Relaxed crystal structures

Y2CuGe4O12 (P-1), relaxed in r2SCAN:
{"group": "P-1", "cell": {"a": 4.921, "b": 7.207, "c": 7.931, "alpha": 66.37, "beta": 87.04, "gamma": 77.26}, "sites": [["Y", "2i", 0.0462, 0.7693, 0.4522], ["Cu", "1a", 0, 0, 0], ["Ge", "2i", 0.4201, 0.3829, 0.7954], ["Ge", "2i", 0.4597, 0.1673, 0.2221], ["O", "2i", 0.2168, 0.4232, 0.6074], ["O", "2i", 0.2272, 0.0656, 0.388], ["O", "2i", 0.2532, 0.7743, 0.1916], ["O", "2i", 0.2483, 0.0067, 0.7982], ["O", "2i", 0.2654, 0.3049, 0.0102], ["O", "2i", 0.4163, 0.6551, 0.7142]]}

Y2MnO4(AsO4) (I-4m2), relaxed in r2SCAN:
{"group": "I-4m2", "cell": {"a": 7.085, "c": 6.254}, "sites": [["Y", "2a", 0, 0, 0], ["Y", "2c", 0, 0.5, 0.25], ["Mn", "2b", 0, 0, 0.5], ["As", "2d", 0, 0.5, 0.75], ["O", "8i", 0.1812, 0, 0.6743], ["O", "8i", 0.3189, 0, 0.0749]]}

Y2CrSbO7 (Imma), relaxed in r2SCAN:
{"group": "Imma", "cell": {"a": 7.184, "b": 7.25, "c": 10.15}, "sites": [["Y", "4a", 0, 0, 0], ["Y", "4c", 0.25, 0.25, 0.25], ["Cr", "4d", 0.25, 0.25, 0.75], ["Sb", "4b", 0, 0, 0.5], ["O", "4e", 0, 0.25, 0.1277], ["O", "4e", 0, 0.25, 0.4194], ["O", "4e", 0, 0.25, 0.8382], ["O", "16j", 0.204, 0.039, 0.6261]]}

Y2FeCrO6 (P21/c), relaxed in r2SCAN:
{"group": "P2_1/c", "cell": {"a": 5.254, "b": 5.565, "c": 9.208, "beta": 124.72}, "sites": [["Y", "4e", 0.2683, 0.069, 0.7498], ["Fe", "2a", 0, 0, 0], ["Cr", "2d", 0.5, 0, 0.5], ["O", "4e", 0.1434, 0.0378, 0.2527], ["O", "4e", 0.2508, 0.6944, 0.0555], ["O", "4e", 0.3674, 0.1997, 0.0564]]}

Y2FeCrO6 (P21/c), relaxed in r2SCAN:
{"group": "P2_1/c", "cell": {"a": 7.572, "b": 5.255, "c": 5.562, "beta": 90.14}, "sites": [["Y", "4e", 0.2512, 0.9814, 0.0685], ["Fe", "2c", 0, 0.5, 0], ["Cr", "2d", 0.5, 0.5, 0], ["O", "4e", 0.2533, 0.1095, 0.462], ["O", "4e", 0.0556, 0.6922, 0.3043], ["O", "4e", 0.444, 0.6943, 0.3008]]}
